Computed properties of CoRhAs2P2 (Pc)

This crystal was derived from RhAsP (P21/c; itself a constructed crystal) by replacing 50% of the Rh by Co in an ordered pattern.

How was it computed?
VASP relaxed the cell in HSE06, with PBE PAW potentials (P, Co, As, Rh_pv), a 450 eV cutoff, Gaussian smearing of 0.02 eV, 25% exact exchange screened at 0.2 1/Å, and energies, forces and stresses corrected to twice the k-points along each axis by r2SCAN's change. A copy was also relaxed with r2SCAN (VASP).

Computing times, on virtual CPUs of a shared AMD EPYC server
Method | k-points | One run
HSE06 (VASP) | 2×2×2 | 6.6 min on 8 CPUs
r2SCAN (VASP) | 5×4×5 | 4.6 min on 4 CPUs
TPSS (VASP) | 5×4×5 | 15 min on 1 CPU
r2SCAN0 (VASP) | 3×2×3 | 7.4 min on 16 CPUs
One run is the wall time to compute the 12-atom cell from scratch, at fixed geometry with those k-points, plus any analysis of its bands, orbitals and charges, which differs between methods. Semilocal runs correct the energies, forces and stresses of HSE06 (VASP) for a coarse k-mesh, and a single run's time leaves them out.

The properties listed below are for a state with no moment on Co. The formation energy's elemental references include orthorhombic P. Optical values are for the mean permittivity over polarisations, from direct transitions, broadened by 0.1 eV or more, and lack excitons, local fields and phonons. They have a k-mesh of their own (8×6×8), which can leave them a few per cent off. For HSE06 they come from its own bands, often on a coarser mesh. The onset of absorption is not the band gap. In tests on known crystals, it was typically 23% too low in PBEsol and 8% too low in r2SCAN, but 9% too high with the hybrid HSE06. The HSE06 k-mesh is coarse, which can put its gap about 0.1 eV off.

Where are the atoms?
The crystal is monoclinic (Pc). Its primitive cell in fractional coordinates:
a, b, c = 5.805, 5.801, 5.84 Å; α, β, γ = 90°, 114.76°, 90°
P 0.1474 0.1262 0.8154
P 0.8355 0.8653 0.1706
P 0.8355 0.6347 0.6706
P 0.1474 0.3738 0.3154
As 0.3501 0.621 0.1481
As 0.6686 0.3709 0.8654
As 0.6686 0.1291 0.3654
As 0.3501 0.879 0.6481
Rh 0.2182 0.0073 0.2113
Rh 0.2182 0.4927 0.7113
Co 0.7801 0.9896 0.7892
Co 0.7801 0.5104 0.2892

What is known of its stability?
At 0 K, the machine-learned potential MACE-MPA-0 finds no imaginary vibration at the zone centre. Its HSE06 energy of mixing from RhAsP and CoAsP in the P21/c structure is +22 meV/atom.

What does the calculation predict?
Method | Band gap (eV) | Formation energy (eV/atom) | Volume per atom (Å³) | Onset of strong absorption (10 per μm), in eV
HSE06 | 0.88 | −0.583 | 14.88 | 1.54
r2SCAN | 0.59 | −0.531 | 15.24 | 1.10

r2SCAN0 typically makes a semiconductor's gap 0.7 eV too wide. The hybrid r2SCAN0 in the program VASP disagrees on the band gap, giving 1.60 eV.